Relaxed surfaces of Ba9Pd6O2 (R-3)

Miller indices refer to the conventional cell with roughly a = 9.8 Å, c = 18.4 Å. A slab's termination, or an adsorbate's site, needn't be the most stable one. Unless it was free, the lattice is the bulk crystal's, which may come from another functional.

A (0001) slab with Ba7 beyond the crystal's formula (Ba25O4Pd12), relaxed in r2SCAN:
41
Lattice="10.0419 0 0 -5.0209 8.6965 0 0 0 30.2603" pbc="T T F"
Ba -1.289 3.788 7.654
Ba 2.385 5.686 7.654
Ba -1.096 7.919 7.654
O 0 5.798 8.074
Ba 0 0 8.988
Ba 6.582 0.799 10.587
Ba 2.422 2.597 10.587
Ba 6.059 5.3 10.587
Pd -0.891 2.655 10.736
Pd 3.167 6.598 10.736
Pd -2.276 8.14 10.736
Ba 0 5.798 11.027
Ba 0 0 12.988
Pd 0.678 3.2 13.065
Pd -2.589 6.509 13.065
Pd 1.91 7.684 13.065
Ba 4.116 0.695 13.943
Ba 7.382 3.217 13.943
Ba 3.565 4.785 13.943
O 5.021 2.899 14.747
Ba 0 5.798 15.13
O 0 0 15.514
Ba 0.905 2.204 16.317
Ba -3.565 6.811 16.317
Ba 2.66 8.378 16.317
Pd -1.91 3.911 17.195
Pd 2.589 5.086 17.195
Pd -0.678 8.395 17.195
Ba 5.021 2.899 17.272
Ba 0 5.798 19.233
Pd 5.912 0.244 19.525
Pd 2.276 3.455 19.525
Pd 6.875 4.998 19.525
Ba 2.599 0.302 19.673
Ba 8.481 2.1 19.673
Ba 3.983 6.295 19.673
Ba 5.021 2.899 21.272
O 0 5.798 22.187
Ba 1.096 3.677 22.606
Ba -2.385 5.909 22.606
Ba 1.289 7.807 22.606

A (0001) slab with Ba14O2 beyond the crystal's formula (Ba50O10Pd24), relaxed in r2SCAN:
84
Lattice="10.0419 0 0 0 17.393 0 0 0 30.2603" pbc="T T F"
Ba 8.702 3.821 7.666
Ba 2.356 5.668 7.667
Ba 8.98 7.959 7.66
Ba 3.82 12.432 7.681
Ba 7.422 14.481 7.674
Ba 3.83 16.558 7.678
O 10.015 5.804 8.044
O 5.036 14.499 8.114
Ba 5.084 8.58 9.02
Ba 9.984 0.109 9.176
Ba 1.557 9.487 10.578
Ba 7.445 11.337 10.557
Ba 1.053 13.987 10.572
Ba 6.391 1.036 10.694
Ba 2.695 2.615 10.708
Ba 5.925 5.018 10.702
Pd 3.127 6.618 10.718
Pd 7.832 8.186 10.745
Pd 4.143 11.332 10.723
Pd 9.144 2.696 10.79
Pd 8.195 15.27 10.789
Pd 2.696 16.785 10.771
Ba 10.019 5.783 11.042
Ba 5.03 14.524 11.05
O 4.998 2.893 11.821
Ba 5.019 8.687 12.898
Ba 0.005 0.007 13.045
Pd 7.442 6.49 12.999
Pd 1.874 7.661 13.041
Pd 5.699 11.928 13.033
Pd 6.947 16.426 13.049
Pd 0.702 3.182 13.063
Pd 2.426 15.192 13.092
Ba 4.164 0.812 13.861
Ba 7.279 3.208 13.861
Ba 3.645 4.701 13.857
Ba 9.113 9.384 13.911
Ba 2.367 11.894 13.929
Ba 8.583 13.484 13.92
O 10.035 11.585 14.704
O 5.034 2.908 14.944
Ba 0 5.798 15.13
Ba 5.021 14.494 15.13
O 5.008 8.687 15.317
O 0.007 0.01 15.556
Ba 0.929 2.211 16.349
Ba 1.459 15.504 16.34
Ba 7.675 17.094 16.332
Ba 6.397 6.894 16.404
Ba 2.763 8.387 16.399
Ba 5.878 10.783 16.4
Pd 8.168 3.934 17.219
Pd 9.34 8.413 17.198
Ba 10.037 11.589 17.215
Pd 3.095 12.562 17.211
Pd 7.616 13.797 17.168
Pd 4.343 17.061 17.227
Pd 2.6 5.106 17.261
Ba 5.023 2.908 17.363
O 5.044 8.702 18.439
Ba 0.023 5.813 19.218
Ba 5.012 14.465 19.21
Pd 5.899 0.263 19.537
Pd 2.21 3.41 19.515
Pd 6.914 4.977 19.543
Pd 0.898 8.899 19.471
Pd 7.346 12.203 19.489
Pd 1.847 13.718 19.471
Ba 4.117 6.577 19.558
Ba 7.347 8.98 19.552
Ba 3.651 10.559 19.566
Ba 2.597 0.259 19.703
Ba 8.485 2.108 19.682
Ba 8.989 15.001 19.688
Ba 0.058 11.487 21.084
Ba 4.958 3.015 21.241
O 5.006 14.49 22.146
O 0.027 5.791 22.217
Ba 1.062 3.636 22.601
Ba 7.686 5.927 22.594
Ba 1.339 7.775 22.595
Ba 6.212 12.43 22.583
Ba 2.62 14.507 22.586
Ba 6.222 16.557 22.579

A (0001) slab with Ba7O2 beyond the crystal's formula (Ba25O6Pd12), relaxed in r2SCAN:
43
Lattice="10.0419 0 0 -5.0209 8.6965 0 0 0 30.2603" pbc="T T F"
Ba -1.235 3.755 7.694
Ba 2.386 5.75 7.694
Ba -1.152 7.888 7.694
O 0 5.798 8.095
Ba 0 0 9.17
Ba 6.402 1.032 10.678
Ba 2.714 2.636 10.678
Ba 5.947 5.029 10.678
Pd -0.851 2.665 10.772
Pd 3.138 6.627 10.772
Pd -2.288 8.101 10.772
Ba 0 5.798 11.07
O 5.021 2.899 11.785
Ba 0 0 12.949
Pd 0.726 3.207 13.039
Pd -2.607 6.464 13.039
Pd 1.88 7.722 13.039
Ba 4.143 0.798 13.837
Ba 7.279 3.189 13.837
Ba 3.641 4.71 13.837
O 5.021 2.899 14.895
Ba 0 5.798 15.13
O 0 0 15.365
Ba 0.878 2.101 16.424
Ba -3.641 6.886 16.424
Ba 2.763 8.407 16.424
Pd -1.88 3.873 17.221
Pd 2.607 5.132 17.221
Pd -0.726 8.388 17.221
Ba 5.021 2.899 17.311
O 0 0 18.475
Ba 0 5.798 19.19
Pd 5.872 0.234 19.488
Pd 2.288 3.495 19.488
Pd 6.904 4.968 19.488
Ba 2.307 0.263 19.583
Ba 8.66 1.866 19.583
Ba 4.095 6.567 19.583
Ba 5.021 2.899 21.09
O 0 5.798 22.166
Ba 1.152 3.707 22.566
Ba -2.386 5.846 22.566
Ba 1.235 7.84 22.566

A (0001) slab with Ba8 beyond the crystal's formula (Ba44O8Pd24), relaxed in r2SCAN:
76
Lattice="10.0419 0 0 0 17.393 0 0 0 30.2603" pbc="T T F"
Ba 6.36 0.898 7.801
Ba 2.657 2.726 7.809
Ba 6.133 5.014 7.786
O 5.038 2.888 8.336
Ba 4.766 9.191 8.889
Ba 0.327 16.746 9.113
Ba 8.467 8.031 10.321
Ba 9.117 3.119 10.475
Ba 2.57 6.219 10.458
Pd 5.778 6.295 10.612
Ba 3.826 12.606 10.698
Ba 7.336 14.488 10.657
Pd 7.355 0.431 10.766
Pd 1.87 1.815 10.812
Pd 6.784 10.796 10.893
Ba 3.868 16.477 10.853
Pd 2.349 9.343 10.955
Ba 5.011 2.943 11.125
Ba 0.01 11.567 11.185
Pd 0.987 14.661 11.228
O 5.139 14.438 11.824
Ba 5.033 8.743 12.8
Pd 4.281 5.519 12.949
Pd 7.599 2.14 13.028
Pd 8.244 9.663 12.994
Pd 2.628 11.078 13.114
Ba 10.035 17.347 13.066
Pd 3.141 0.937 13.174
Pd 9.183 14.153 13.193
Ba 7.705 5.481 13.773
Ba 0.977 7.999 13.836
Ba 6.268 12.645 13.842
Ba 1.449 3.897 13.899
Ba 5.99 16.531 13.984
Ba 2.686 14.31 14.066
O 0.009 5.815 14.652
O 4.983 14.481 14.999
Ba 5.021 2.899 15.13
Ba 0 11.595 15.13
O 5.059 8.71 15.261
O 10.033 17.376 15.608
Ba 7.356 8.881 16.194
Ba 4.052 6.659 16.276
Ba 8.593 1.901 16.362
Ba 3.774 10.545 16.418
Ba 9.065 15.192 16.425
Ba 2.337 0.317 16.488
Pd 6.901 4.861 17.086
Pd 0.859 9.038 17.068
Pd 7.414 12.113 17.146
Pd 2.443 3.657 17.232
Ba 0.007 5.843 17.195
Pd 5.761 0.279 17.312
Pd 1.797 13.528 17.266
Ba 5.009 14.448 17.46
O 4.903 8.752 18.436
Pd 9.055 8.53 19.033
Ba 5.031 2.854 19.135
Ba 10.032 11.623 19.075
Pd 7.693 13.848 19.306
Pd 8.172 3.982 19.448
Ba 6.174 6.714 19.407
Pd 3.257 12.394 19.368
Pd 2.686 5.367 19.494
Ba 2.706 8.703 19.603
Ba 6.215 10.584 19.562
Pd 4.264 16.896 19.648
Ba 0.925 2.678 19.785
Ba 7.471 16.972 19.803
Ba 1.575 15.159 19.939
Ba 9.715 6.445 21.148
Ba 5.276 14 21.371
O 5.004 2.91 21.924
Ba 3.909 0.784 22.475
Ba 7.385 3.071 22.451
Ba 3.682 4.9 22.46

A (0001) slab with Ba8O2 beyond the crystal's formula (Ba44O10Pd24), relaxed in r2SCAN:
78
Lattice="10.0419 0 0 0 17.393 0 0 0 30.2603" pbc="T T F"
Ba 9.003 3.673 7.761
Ba 2.387 5.961 7.788
Ba 8.681 7.771 7.81
O 0.004 5.807 8.282
Ba 4.773 9.222 9.146
Ba 0.189 17.059 9.065
Ba 6.4 1.026 10.509
Ba 2.758 2.569 10.61
Ba 5.858 5.187 10.58
Ba 7.751 11.603 10.628
Pd 9.345 2.463 10.664
Ba 1.214 13.524 10.677
Pd 3.138 6.817 10.789
Pd 7.735 8.229 10.76
Ba 1.18 9.622 10.797
Pd 8.33 15.304 10.983
Pd 2.659 16.734 11.031
Ba 0.016 5.743 11.107
Pd 4.069 11.416 11.174
Ba 5.058 14.569 11.181
O 5.139 2.903 11.619
O 9.968 11.658 11.762
Ba 0.004 0 12.884
Pd 0.781 3.185 12.966
Pd 7.447 6.504 12.966
Ba 5.034 8.705 12.979
Pd 6.84 16.491 13.011
Pd 1.85 7.743 13.112
Pd 5.893 11.958 13.14
Pd 2.401 14.994 13.155
Ba 7.217 3.203 13.673
Ba 4.093 0.782 13.798
Ba 3.62 4.75 13.845
Ba 8.795 13.45 13.813
Ba 9.055 9.526 13.929
Ba 2.331 11.751 14.006
O 4.994 2.896 14.829
O 0.017 11.577 14.928
Ba 0 5.798 15.13
Ba 5.021 14.494 15.13
O 10.024 0.019 15.332
O 5.048 8.699 15.432
Ba 0.987 2.07 16.332
Ba 7.71 17.238 16.255
Ba 6.422 6.845 16.416
Ba 1.247 15.539 16.447
Ba 5.949 10.813 16.462
Ba 2.825 8.393 16.587
Pd 8.192 3.853 17.148
Pd 7.641 13.995 17.105
Pd 4.149 17.03 17.12
Pd 3.202 12.497 17.249
Ba 5.008 2.89 17.281
Pd 2.595 5.091 17.294
Pd 9.261 8.411 17.295
Ba 10.037 11.596 17.377
O 0.074 17.331 18.499
O 4.902 8.692 18.641
Pd 5.973 0.18 19.087
Ba 4.984 14.42 19.079
Ba 10.026 5.852 19.153
Pd 7.383 12.254 19.229
Pd 1.711 13.685 19.277
Ba 8.862 1.974 19.464
Pd 2.307 3.366 19.5
Pd 6.904 4.778 19.471
Pd 0.697 9.132 19.597
Ba 8.828 15.465 19.583
Ba 2.291 17.386 19.632
Ba 4.184 6.408 19.68
Ba 7.284 9.027 19.65
Ba 3.642 10.569 19.751
Ba 5.269 2.373 21.114
Ba 9.853 11.93 21.195
O 10.038 5.789 21.979
Ba 1.361 3.824 22.45
Ba 7.655 5.635 22.473
Ba 1.039 7.923 22.5

A (0001) slab with Ba16Pd2O2 beyond the crystal's formula (Ba52O10Pd26), relaxed in r2SCAN:
88
Lattice="10.0419 0 0 0 17.393 0 0 0 31.9442" pbc="T T F"
Ba 0.028 0.067 7.874
Pd 1.313 2.932 8.341
Ba 4.139 1.061 8.474
Ba 2.308 11.54 8.507
Ba 8.625 13.302 8.505
Ba 7.539 3.366 8.596
Ba 3.733 5.03 8.57
Ba 8.864 9.247 8.62
O 9.987 11.373 9.048
O 5.182 3.151 9.143
Ba 4.905 14.561 9.833
Ba 0.199 5.607 10.098
O 9.998 17.304 10.229
Ba 1.044 2.043 11.228
Ba 1.351 15.398 11.211
Ba 7.645 17.111 11.204
Ba 5.988 11.073 11.386
Ba 6.585 6.612 11.463
Ba 2.459 8.457 11.475
Pd 3.114 12.389 11.584
Pd 7.653 13.831 11.568
Pd 4.162 17.185 11.567
Pd 9.22 8.367 11.732
Pd 8.205 3.78 11.783
Pd 2.847 5.314 11.79
Ba 5.058 2.925 11.915
Ba 10.003 11.554 11.911
Ba 4.987 14.514 13.765
Pd 5.75 0.304 13.852
Ba 0.026 5.77 13.943
Pd 7.393 12.248 13.913
Pd 1.869 13.498 13.864
Pd 2.423 3.584 13.959
Pd 6.908 4.884 14.03
Pd 0.741 8.967 14.008
Ba 2.39 0.294 14.73
Ba 8.573 1.913 14.745
Ba 9.098 15.166 14.734
Ba 4.096 6.516 14.829
Ba 7.381 8.998 14.822
Ba 3.601 10.6 14.819
O 10.039 17.391 15.445
O 5.027 8.704 15.669
Ba 5.021 2.899 15.972
Ba 0 11.595 15.972
O 5.014 14.486 16.275
O 0.003 5.8 16.499
Ba 6.441 12.591 17.125
Ba 2.661 14.193 17.123
Ba 5.945 16.674 17.116
Ba 1.469 3.885 17.199
Ba 7.652 5.504 17.214
Ba 0.943 8.025 17.21
Pd 3.134 0.914 17.915
Pd 9.301 14.224 17.936
Ba 10.016 0.027 18.001
Pd 7.619 2.213 17.985
Pd 2.649 10.943 18.031
Pd 4.292 5.494 18.092
Pd 8.173 9.693 18.08
Ba 5.055 8.677 18.179
Ba 4.984 2.872 20.029
Ba 0.039 11.637 20.033
Pd 7.195 0.484 20.155
Pd 1.837 2.017 20.162
Pd 0.822 14.824 20.212
Pd 5.88 6.005 20.377
Pd 2.389 9.359 20.376
Pd 6.928 10.802 20.36
Ba 7.583 14.734 20.469
Ba 3.456 16.578 20.482
Ba 4.054 12.118 20.558
Ba 8.998 3.754 20.716
Ba 2.397 6.08 20.741
Ba 8.691 7.793 20.734
O 0.044 5.887 21.715
Ba 9.843 0.19 21.847
Ba 5.136 8.629 22.111
O 4.86 2.646 22.801
O 0.055 11.818 22.896
Ba 2.503 2.432 23.349
Ba 1.178 13.943 23.324
Ba 6.309 0.768 23.375
Ba 1.417 9.888 23.439
Ba 7.734 11.651 23.437
Ba 5.903 4.737 23.47
Pd 8.729 2.866 23.603
Ba 10.014 5.731 24.07

A (0001) slab with Ba16O2 beyond the crystal's formula (Ba52O10Pd24), relaxed in r2SCAN:
86
Lattice="10.0419 0 0 0 17.393 0 0 0 31.9442" pbc="T T F"
Ba 0.017 0.024 7.762
Ba 4.343 0.856 8.444
Ba 7.414 3.435 8.547
Ba 3.654 4.985 8.542
Ba 2.327 11.568 8.501
Ba 8.627 13.328 8.506
Ba 8.84 9.309 8.584
O 10.008 11.403 9.022
O 5.071 3.088 9.053
Ba 4.973 14.502 9.913
O 0.028 17.388 10.078
Ba 0.051 5.772 10.185
Ba 1.034 2.112 11.19
Ba 1.389 15.453 11.163
Ba 7.715 17.155 11.182
Ba 6.025 11.042 11.419
Ba 6.499 6.624 11.473
Ba 2.442 8.46 11.466
Pd 4.239 17.17 11.548
Pd 3.137 12.394 11.593
Pd 7.702 13.844 11.586
Pd 8.169 3.769 11.693
Pd 2.768 5.263 11.701
Pd 9.15 8.42 11.727
Ba 5.029 2.91 11.901
Ba 10.027 11.583 11.903
Ba 5.01 14.519 13.782
Pd 5.778 0.307 13.853
Pd 2.392 3.565 13.91
Ba 0.008 5.772 13.939
Pd 7.409 12.252 13.922
Pd 1.886 13.527 13.851
Pd 6.906 4.855 13.988
Pd 0.726 8.97 13.986
Ba 2.383 0.299 14.712
Ba 8.593 1.918 14.737
Ba 9.122 15.183 14.711
Ba 4.079 6.503 14.833
Ba 7.379 8.99 14.833
Ba 3.591 10.59 14.805
O 0.003 0.005 15.493
O 5.019 8.691 15.655
Ba 5.021 2.899 15.972
Ba 0 11.595 15.972
O 5.023 14.5 16.289
O 10.039 5.793 16.451
Ba 6.451 12.601 17.139
Ba 2.663 14.201 17.111
Ba 5.963 16.687 17.111
Ba 1.449 3.88 17.208
Ba 7.658 5.499 17.232
Ba 0.92 8.008 17.233
Ba 10.034 0.025 18.005
Pd 3.136 0.943 17.956
Pd 7.65 2.233 18.034
Pd 2.633 10.939 18.022
Pd 9.316 14.221 17.958
Pd 4.264 5.49 18.091
Pd 8.156 9.664 18.093
Ba 5.032 8.671 18.163
Ba 5.013 2.888 20.043
Ba 0.015 11.608 20.041
Pd 7.274 0.534 20.243
Pd 0.892 14.77 20.218
Pd 1.872 2.029 20.251
Pd 5.803 6.021 20.396
Pd 2.34 9.347 20.359
Pd 6.905 10.797 20.352
Ba 4.017 12.148 20.526
Ba 7.6 14.731 20.478
Ba 3.543 16.566 20.471
Ba 9.008 3.686 20.754
Ba 2.327 6.035 20.762
Ba 8.653 7.738 20.782
Ba 9.991 0.025 21.759
O 10.013 5.802 21.866
Ba 5.069 8.689 22.031
O 4.971 2.71 22.891
O 0.034 11.788 22.922
Ba 6.388 0.813 23.402
Ba 2.628 2.362 23.397
Ba 1.415 9.863 23.438
Ba 7.715 11.622 23.443
Ba 1.202 13.881 23.36
Ba 5.699 4.942 23.5
Ba 10.024 5.774 24.183

A (0001) slab with Ba16O4 beyond the crystal's formula (Ba52O12Pd24), relaxed in r2SCAN:
88
Lattice="10.0419 0 0 0 17.393 0 0 0 31.9442" pbc="T T F"
Ba 0.019 0.072 7.755
Ba 4.375 0.835 8.457
Ba 2.324 11.566 8.508
Ba 8.655 13.367 8.548
Ba 7.407 3.499 8.593
Ba 3.564 4.919 8.558
Ba 8.832 9.328 8.592
O 10.004 11.407 9.006
O 5.067 3.087 9.074
Ba 5.011 14.441 9.919
O 0.022 0.003 10.071
Ba 0.006 5.863 10.323
Ba 1.023 2.124 11.195
Ba 1.387 15.467 11.156
Ba 7.712 17.185 11.177
Ba 5.915 10.823 11.517
Pd 4.249 17.157 11.531
Ba 6.339 6.839 11.567
Ba 2.701 8.448 11.568
Pd 3.105 12.454 11.573
Pd 7.744 13.876 11.607
Pd 8.177 3.753 11.731
Pd 2.697 5.176 11.732
Pd 9.151 8.459 11.777
Ba 5.028 2.921 11.916
Ba 10.032 11.569 11.917
O 4.978 8.715 12.685
Ba 4.999 14.513 13.708
Pd 5.776 0.331 13.834
Pd 1.846 13.524 13.84
Pd 7.404 12.241 13.877
Pd 2.371 3.532 13.954
Pd 6.923 4.891 13.966
Ba 0.013 5.78 13.997
Pd 0.755 8.95 13.981
Ba 2.392 0.27 14.707
Ba 8.587 1.921 14.719
Ba 4.128 6.604 14.747
Ba 7.275 8.996 14.727
Ba 3.667 10.5 14.706
Ba 9.099 15.17 14.687
O 10.034 17.387 15.449
O 5.033 8.685 15.815
Ba 5.021 2.899 15.972
Ba 0 11.595 15.972
O 5.009 14.506 16.129
O 0.008 5.804 16.495
Ba 1.455 3.877 17.225
Ba 7.65 5.528 17.237
Ba 6.375 12.69 17.239
Ba 2.767 14.195 17.217
Ba 5.914 16.587 17.197
Ba 0.943 8.021 17.257
Ba 10.028 0.018 17.947
Pd 3.119 0.907 17.978
Pd 7.671 2.266 17.99
Pd 9.286 14.241 17.963
Pd 4.266 5.466 18.11
Pd 8.196 9.666 18.104
Pd 2.638 10.95 18.068
Ba 5.043 8.677 18.236
O 5.064 14.476 19.259
Ba 5.014 2.876 20.029
Ba 0.01 11.622 20.027
Pd 7.345 0.622 20.212
Pd 1.865 2.044 20.213
Pd 0.891 14.731 20.168
Pd 2.297 9.315 20.337
Pd 5.793 6.033 20.414
Pd 6.937 10.737 20.371
Ba 4.127 12.367 20.427
Ba 7.341 14.743 20.376
Ba 3.703 16.352 20.377
Ba 9.019 3.673 20.749
Ba 2.33 6.006 20.767
Ba 8.654 7.724 20.788
Ba 10.036 17.328 21.622
O 10.02 5.794 21.873
Ba 5.031 8.749 22.025
O 4.975 2.711 22.871
O 0.038 11.784 22.938
Ba 6.478 0.879 23.386
Ba 2.635 2.298 23.352
Ba 1.387 9.824 23.396
Ba 7.718 11.624 23.436
Ba 1.21 13.863 23.352
Ba 5.667 4.962 23.487
Ba 10.023 5.725 24.189

A (0001) slab with Ba11O2 beyond the crystal's formula (Ba38O8Pd18), relaxed in r2SCAN:
64
Lattice="10.0419 0 0 0 17.393 0 0 0 29.6924" pbc="T T F"
Ba 0.109 0.083 8.17
Ba 9.985 11.805 9.58
Ba 5.107 2.785 9.682
Pd 0.84 14.935 10.017
Pd 7.577 0.643 10.068
Pd 1.847 2.045 10.094
Ba 4.226 12.448 10.313
Ba 2.271 5.973 10.436
Ba 8.478 7.486 10.433
Ba 7.451 15.016 10.582
Ba 3.561 16.458 10.579
Ba 9.171 3.437 10.715
O 10.032 5.823 11.168
O 5.038 14.507 11.15
O 9.971 11.586 11.917
Ba 4.959 8.698 11.989
O 5.11 2.936 12.058
Ba 0.077 17.381 12.108
Ba 1.328 9.712 12.979
Ba 0.972 13.716 13.009
Ba 6.449 1.02 13.137
Ba 2.758 2.652 13.115
Ba 7.678 11.359 13.056
Ba 5.945 5.053 13.179
Pd 4.152 11.312 13.492
Pd 7.638 8.017 13.645
Pd 3.109 6.734 13.675
Ba 0.017 5.832 13.84
Ba 5.015 14.476 13.771
Pd 8.134 15.308 13.778
Pd 2.819 16.8 13.811
Pd 9.337 2.722 13.951
Pd 5.726 11.772 15.741
Ba 0.006 0.018 15.921
Ba 5.004 8.662 15.852
Pd 2.202 15.088 15.881
Pd 6.929 16.58 15.914
Pd 7.425 6.477 16.048
Pd 1.912 7.76 16.018
Pd 0.869 3.182 16.201
Ba 9.118 9.441 16.513
Ba 7.384 3.136 16.636
Ba 2.263 11.842 16.577
Ba 8.613 13.475 16.555
Ba 4.049 0.778 16.683
Ba 3.693 4.783 16.713
O 9.953 11.558 17.635
Ba 4.944 14.506 17.585
Ba 0.062 5.796 17.704
O 5.092 2.908 17.775
O 5.03 8.672 18.525
O 10.025 17.38 18.542
Ba 5.891 11.057 18.978
Ba 1.46 15.429 19.113
Ba 7.612 16.871 19.111
Ba 6.585 7.008 19.26
Ba 2.75 8.522 19.257
Ba 0.795 2.046 19.379
Pd 3.174 12.449 19.599
Pd 7.486 13.851 19.624
Pd 4.181 16.952 19.675
Ba 9.956 11.709 20.01
Ba 5.077 2.689 20.112
Ba 4.912 14.411 21.523

A (0001) slab with Ba2 beyond the crystal's formula (Ba20O4Pd12), relaxed in r2SCAN:
36
Lattice="10.0419 0 0 -5.0209 8.6965 0 0 0 29.6924" pbc="T T F"
Ba 0 0 8.177
Ba 5.021 2.899 9.632
Pd 7.525 0.588 10.014
Pd 1.768 1.885 10.014
Pd 5.77 6.223 10.014
Ba -0.899 3.584 10.532
Ba 2.367 6.126 10.532
Ba -1.468 7.684 10.532
O 0 5.798 11.223
Ba 0 0 12.048
O 5.021 2.899 12.029
Ba 6.417 1.01 13.037
Ba 2.687 2.634 13.037
Ba 5.959 5.052 13.037
Pd -0.854 2.703 13.778
Ba 0 5.798 13.814
Pd 3.107 6.605 13.778
Pd -2.253 8.085 13.778
Ba 0 0 15.878
Pd 0.854 3.095 15.914
Pd -2.768 6.409 15.914
Pd 1.913 7.889 15.914
Ba 4.083 0.745 16.656
Ba 7.355 3.163 16.656
Ba 3.625 4.788 16.656
Ba 0 5.798 17.645
O 5.021 2.899 17.664
O 0 0 18.469
Ba 0.899 2.214 19.16
Ba -3.553 6.811 19.16
Ba 2.654 8.369 19.16
Pd -1.768 3.912 19.678
Pd 2.517 5.21 19.678
Pd -0.749 8.271 19.678
Ba 5.021 2.899 20.061
Ba 0 5.798 21.516

A (0001) slab with Ba7 beyond the crystal's formula (Ba34O6Pd18), relaxed in r2SCAN:
58
Lattice="10.0419 0 0 0 17.393 0 0 0 25.9369" pbc="T T F"
Ba 9.989 17.382 8.05
Pd 3.079 0.408 8.341
Pd 8.106 2.542 8.346
Pd 8.844 14.415 8.373
Ba 1.245 3.789 8.649
Ba 7.722 5.638 8.59
Ba 1.169 7.936 8.629
Ba 6.337 12.532 8.643
Ba 6 16.564 8.645
Ba 2.619 14.418 8.698
O 0.043 5.889 9.207
O 4.977 14.41 9.33
Ba 5.057 2.762 9.758
Ba 9.981 11.742 9.951
O 10.016 0.013 10.499
Ba 2.371 0.341 11.272
Ba 8.55 1.933 11.278
Ba 9.075 15.2 11.29
Ba 4.009 6.322 11.398
Ba 7.635 8.949 11.438
Ba 3.5 10.787 11.427
Pd 6.876 5.013 11.75
Pd 0.831 8.998 11.746
Pd 5.781 0.268 11.819
Pd 2.417 3.614 11.781
Pd 7.307 12.129 11.821
Pd 1.894 13.508 11.864
Ba 0.024 5.783 11.955
Ba 5.002 14.508 12.028
Ba 5.04 2.885 13.909
Ba 10.018 11.611 13.982
Pd 8.148 3.885 14.073
Pd 2.735 5.264 14.116
Pd 4.261 17.125 14.118
Pd 9.211 8.395 14.191
Pd 3.166 12.38 14.187
Pd 7.625 13.779 14.156
Ba 6.542 6.606 14.51
Ba 2.407 8.444 14.499
Ba 6.033 11.071 14.539
Ba 0.967 2.193 14.647
Ba 1.491 15.46 14.659
Ba 7.671 17.052 14.665
O 0.026 17.38 15.438
Ba 0.061 5.651 15.986
Ba 4.985 14.631 16.179
O 5.064 2.983 16.606
O 9.999 11.504 16.73
Ba 7.423 2.975 17.239
Ba 4.042 0.829 17.292
Ba 3.705 4.861 17.294
Ba 8.873 9.457 17.308
Ba 2.319 11.755 17.347
Ba 8.797 13.605 17.288
Pd 1.198 2.978 17.564
Pd 1.936 14.851 17.591
Pd 6.963 16.985 17.596
Ba 0.053 0.011 17.887

A (0001) slab with Ba9O2 beyond the crystal's formula (Ba27O6Pd12), relaxed in r2SCAN:
45
Lattice="10.0419 0 0 -5.0209 8.6965 0 0 0 31.9442" pbc="T T F"
Ba 0 0 7.795
Ba 4.366 0.64 8.517
Ba 7.305 3.461 8.517
Ba 3.392 4.596 8.517
O 5.021 2.899 9.112
O 0 0 10.115
Ba 0 5.798 10.128
Ba 0.961 2.13 11.23
Ba -3.656 6.799 11.23
Ba 2.695 8.464 11.23
Pd -1.906 3.814 11.677
Pd 2.671 5.139 11.677
Pd -0.765 8.44 11.677
Ba 5.021 2.899 11.918
Pd 5.811 0.288 13.94
Pd 2.364 3.52 13.94
Pd 6.887 4.889 13.94
Ba 0 5.798 13.871
Ba 2.379 0.282 14.77
Ba 8.608 1.919 14.77
Ba 4.076 6.496 14.77
O 0 0 15.567
Ba 5.021 2.899 15.972
O 0 5.798 16.377
Ba 1.433 3.879 17.174
Ba -2.379 5.516 17.174
Ba 0.945 7.999 17.174
Pd 3.155 0.909 18.004
Pd 7.677 2.278 18.004
Pd 4.231 5.51 18.004
Ba 0 0 18.073
Ba 5.021 2.899 20.026
Pd 7.371 0.659 20.267
Pd 1.906 1.984 20.267
Pd 5.786 6.054 20.267
Ba -0.961 3.667 20.714
Ba 2.325 6.031 20.714
Ba -1.364 7.695 20.714
Ba 0 0 21.816
O 0 5.798 21.83
O 5.021 2.899 22.832
Ba 6.65 1.202 23.427
Ba 2.737 2.337 23.427
Ba 5.676 5.158 23.427
Ba 0 5.798 24.149

A (0001) slab with Ba17Pd6 beyond the crystal's formula (Ba44O6Pd24), relaxed in r2SCAN:
74
Lattice="10.0419 0 0 0 17.393 0 0 0 30.2603" pbc="T T F"
Ba 8.857 3.685 7.792
Ba 2.314 5.911 7.811
Ba 8.743 7.832 7.809
O 9.972 5.782 8.36
Ba 4.602 9.363 8.931
Ba 0.196 16.973 8.856
Ba 6.614 0.682 10.345
Ba 2.47 2.44 10.455
Ba 5.939 5.657 10.465
Ba 7.46 11.577 10.545
Pd 9.315 2.368 10.628
Ba 1.321 13.691 10.575
Pd 3.124 6.893 10.779
Pd 7.82 8.357 10.793
Ba 1.262 9.454 10.801
Pd 8.352 15.206 10.925
Pd 2.623 16.681 10.935
Ba 10.041 5.722 11.127
Pd 3.995 11.446 11.133
Ba 5.044 14.542 11.195
Ba 10.04 17.328 12.846
Pd 0.751 3.144 12.965
Pd 7.461 6.571 13.015
Ba 5.025 8.765 13.018
Pd 6.86 16.433 12.991
Pd 1.879 7.731 13.208
Pd 5.838 11.952 13.158
Pd 2.4 14.998 13.152
Ba 7.344 3.233 13.766
Ba 4.065 0.694 13.854
Ba 3.588 4.798 13.906
Ba 8.699 13.526 13.956
Ba 9.04 9.456 14.087
Ba 2.384 11.766 14.122
O 5.017 2.868 14.685
O 0.005 11.613 14.867
Ba 0 5.798 15.13
Ba 5.021 14.494 15.13
O 10.037 17.375 15.394
O 5.025 8.727 15.575
Ba 7.658 17.222 16.139
Ba 1.002 2.139 16.174
Ba 1.343 15.463 16.304
Ba 6.453 6.798 16.354
Ba 5.977 10.902 16.407
Ba 2.698 8.362 16.494
Pd 8.163 3.864 17.053
Pd 7.642 13.99 17.108
Pd 4.204 17.036 17.102
Ba 5.017 2.83 17.242
Pd 2.581 5.025 17.245
Pd 9.291 8.452 17.296
Pd 3.182 12.555 17.27
Ba 0.001 11.66 17.415
Pd 6.047 0.149 19.128
Ba 0.001 5.874 19.134
Ba 4.998 14.446 19.065
Pd 7.419 12.307 19.325
Pd 1.69 13.782 19.335
Ba 8.78 2.141 19.459
Pd 2.222 3.238 19.467
Pd 6.918 4.703 19.482
Pd 0.727 9.228 19.632
Ba 2.582 0.018 19.715
Ba 8.721 15.297 19.686
Ba 4.103 5.939 19.796
Ba 7.572 9.155 19.806
Ba 3.428 10.913 19.915
Ba 5.44 2.233 21.329
Ba 9.845 12.015 21.405
O 0.07 5.814 21.9
Ba 7.728 5.684 22.449
Ba 1.299 3.763 22.452
Ba 1.185 7.911 22.469
